Relaxed structures from a DFT study of these cases:
- solid Al(iPr-guan)2Cl; molecular crystal, 4 formula units per primitive cell
- gaseous Al(iPr-guan)2Cl; 4 formula units per primitive cell

They can include metastable forms, forms that only their symmetry keeps from distorting, and reference structures, such as a clean host or a free molecule. Many lattices were held, and may come from another functional.

The crystal (AlC18H40N6Cl), relaxed in rev-vdW-DF2 with the lattice free:
{"group": "P2_1/c", "cell": {"a": 13.369, "b": 9.51, "c": 18.186, "beta": 99.2}, "sites": [["Al", "4e", 0.2506, 0.5402, 0.7953], ["C", "4e", 0.0142, 0.6786, 0.9479], ["C", "4e", 0.0175, 0.5903, 0.2387], ["C", "4e", 0.0448, 0.0736, 0.3388], ["C", "4e", 0.0858, 0.2166, 0.3689], ["C", "4e", 0.1252, 0.0109, 0.1057], ["C", "4e", 0.1671, 0.6065, 0.897], ["C", "4e", 0.1774, 0.6513, 0.0314], ["C", "4e", 0.2134, 0.1091, 0.1346], ["C", "4e", 0.2341, 0.5915, 0.3937], ["C", "4e", 0.2762, 0.0955, 0.6894], ["C", "4e", 0.3028, 0.7164, 0.4215], ["C", "4e", 0.3088, 0.0697, 0.1018], ["C", "4e", 0.3104, 0.1797, 0.2555], ["C", "4e", 0.3541, 0.1641, 0.452], ["C", "4e", 0.4078, 0.1778, 0.3839], ["C", "4e", 0.409, 0.6946, 0.4025], ["C", "4e", 0.4501, 0.1511, 0.7482], ["C", "4e", 0.4849, 0.6172, 0.0979], ["Cl", "4e", 0.2803, 0.7195, 0.7229], ["H", "4e", 0.0066, 0.5352, 0.1237], ["H", "4e", 0.0101, 0.7174, 0.4743], ["H", "4e", 0.016, 0.1893, 0.6117], ["H", "4e", 0.0233, 0.207, 0.8669], ["H", "4e", 0.0298, 0.138, 0.2237], ["H", "4e", 0.0342, 0.1056, 0.5261], ["H", "4e", 0.0445, 0.0125, 0.7619], ["H", "4e", 0.0547, 0.0449, 0.1242], ["H", "4e", 0.0833, 0.6591, 0.2367], ["H", "4e", 0.1124, 0.0096, 0.0442], ["H", "4e", 0.1239, 0.2081, 0.4271], ["H", "4e", 0.1344, 0.606, 0.0728], ["H", "4e", 0.1404, 0.242, 0.8348], ["H", "4e", 0.1419, 0.5967, 0.6261], ["H", "4e", 0.1585, 0.6013, 0.4102], ["H", "4e", 0.1904, 0.2157, 0.114], ["H", "4e", 0.1923, 0.7374, 0.5465], ["H", "4e", 0.1971, 0.1183, 0.6949], ["H", "4e", 0.2242, 0.5855, 0.3325], ["H", "4e", 0.2499, 0.5951, 0.0356], ["H", "4e", 0.268, 0.008, 0.9168], ["H", "4e", 0.2787, 0.2127, 0.4414], ["H", "4e", 0.285, 0.1006, 0.6299], ["H", "4e", 0.2933, 0.0745, 0.0405], ["H", "4e", 0.2938, 0.5125, 0.2092], ["H", "4e", 0.3108, 0.7186, 0.483], ["H", "4e", 0.3335, 0.5376, 0.6189], ["H", "4e", 0.3454, 0.0525, 0.4658], ["H", "4e", 0.3716, 0.1426, 0.1211], ["H", "4e", 0.3986, 0.2172, 0.5003], ["H", "4e", 0.4059, 0.6789, 0.3422], ["H", "4e", 0.4132, 0.2088, 0.8721], ["H", "4e", 0.4415, 0.6721, 0.0498], ["H", "4e", 0.4429, 0.6268, 0.1451], ["H", "4e", 0.4448, 0.6016, 0.432], ["H", "4e", 0.4572, 0.7134, 0.9193], ["H", "4e", 0.4645, 0.0602, 0.7864], ["H", "4e", 0.4732, 0.1209, 0.6948], ["H", "4e", 0.4886, 0.5049, 0.0835], ["H", "4e", 0.498, 0.2391, 0.771], ["N", "4e", 0.1194, 0.6326, 0.9573], ["N", "4e", 0.1258, 0.5302, 0.8369], ["N", "4e", 0.232, 0.1076, 0.2166], ["N", "4e", 0.2613, 0.6489, 0.8905], ["N", "4e", 0.3436, 0.192, 0.7353], ["N", "4e", 0.35, 0.1088, 0.3182]]}

A free molecule (1 Al, 18 C, 1 Cl, 40 H and 6 N atoms), relaxed in rev-vdW-DF2:
66
pbc="F F F"
H -0.096 -2.446 -3.348
H -1.728 -2.629 -4.078
H -0.971 -3.993 -3.206
H -3.318 -2.654 -0.688
H -2.678 -4.219 -1.282
H -3.598 -3.145 -2.377
H 1.943 0.147 3.661
H 2.39 1.805 4.191
H 3.652 0.656 3.661
H 3.531 3.228 2.366
H 3.216 2.781 0.67
H 4.506 1.944 1.591
H -3.246 -0.633 -3.025
H -3.089 0.636 -4.264
H -3.091 1.074 -2.528
H 0.533 1.391 -3.682
H -0.772 2.294 -2.861
H -0.928 1.855 -4.586
H -3.301 -2.288 1.397
H -2.275 -1.442 2.569
H -2.334 -3.224 2.571
H 1.021 -2.5 1.036
H 0.183 -3.277 2.405
H 0.297 -1.491 2.316
H 2.322 -1.66 -0.47
H 3.44 -1.232 -1.792
H 1.677 -0.966 -1.982
H 3.133 2.497 -1.426
H 3.975 1.183 -2.293
H 2.239 1.486 -2.575
H -0.482 3.809 3.659
H -0.677 3.615 1.89
H 0.941 3.501 2.634
H -1.947 0.368 3.442
H -2.418 1.677 2.32
H -2.186 2.02 4.058
H -0.931 -0.544 -3.989
H -1.218 -3.28 0.346
H 3.486 0.457 0.038
H 0.21 1.441 3.867
Cl -1.845 2.296 -0.312
N -1.652 -2.476 -1.948
N 2.505 1.414 2.092
N -0.74 -0.235 -1.901
N -1.193 -1.208 0.046
N 1.44 0.901 -0.004
N 0.143 0.978 1.8
C -1.088 -2.896 -3.215
C -2.867 -3.163 -1.546
C 2.618 0.991 3.474
C 3.494 2.383 1.652
C -2.756 0.325 -3.261
C -0.557 1.515 -3.606
C -2.338 -2.331 1.926
C 0.168 -2.41 1.725
C 2.517 -0.931 -1.27
C 3.028 1.472 -1.809
C -0.124 3.26 2.773
C -1.812 1.433 3.205
C -1.226 0.196 -3.222
C -1.155 -2.359 0.953
C 2.662 0.483 -0.698
C -0.338 1.751 2.958
C -1.213 -1.338 -1.301
C 1.393 1.114 1.331
Al -0.478 0.595 -0.081

A free molecule (1 Al, 18 C, 1 Cl, 40 H and 6 N atoms), relaxed in rev-vdW-DF2:
66
pbc="F F F"
H -3.813 -3.116 -2.11
H -3.361 -2.63 -0.453
H -2.815 -4.21 -1.107
H -0.378 -2.507 -3.381
H -2.065 -2.641 -3.986
H -1.286 -4.026 -3.168
H 1.928 -0.024 3.576
H 2.344 1.609 4.197
H 3.631 0.511 3.618
H 3.471 3.146 2.479
H 3.172 2.807 0.757
H 4.473 1.934 1.627
H -3.439 -0.588 -2.862
H -3.308 0.653 -4.134
H -3.211 1.123 -2.41
H -0.861 2.257 -2.862
H -1.116 1.809 -4.572
H 0.368 1.295 -3.734
H -2.582 -1.92 2.304
H -0.97 -1.387 2.849
H -1.414 -3.113 2.944
H 0.934 -2.949 -0.007
H 0.736 -3.6 1.642
H 1.101 -1.866 1.405
H 2.439 -1.492 -0.816
H 3.405 -0.814 -2.152
H 1.617 -0.692 -2.18
H 2.898 2.797 -1.302
H 3.761 1.651 -2.367
H 1.996 1.876 -2.516
H -0.437 3.637 3.822
H -0.52 3.556 2.038
H 1.036 3.317 2.878
H -2.115 0.344 3.27
H -2.413 1.824 2.323
H -2.203 1.919 4.094
H -1.176 -0.585 -3.945
H -1.455 -3.29 0.507
H 3.444 0.629 -0.108
H 0.131 1.211 3.911
Cl -1.862 2.309 -0.265
N -1.821 -2.487 -1.867
N 2.483 1.332 2.082
N -0.874 -0.257 -1.875
N -1.214 -1.239 0.091
N 1.373 0.939 -0.023
N 0.119 0.895 1.813
C -3.007 -3.15 -1.351
C -1.37 -2.925 -3.171
C 2.592 0.839 3.44
C 3.453 2.349 1.711
C -2.935 0.351 -3.142
C -0.712 1.463 -3.608
C -1.517 -2.195 2.344
C 0.545 -2.726 0.998
C 2.507 -0.662 -1.532
C 2.83 1.819 -1.802
C -0.046 3.122 2.931
C -1.863 1.409 3.179
C -1.41 0.175 -3.177
C -0.955 -2.409 0.942
C 2.586 0.683 -0.802
C -0.357 1.619 3.005
C -1.315 -1.359 -1.254
C 1.358 1.077 1.322
Al -0.534 0.574 -0.057
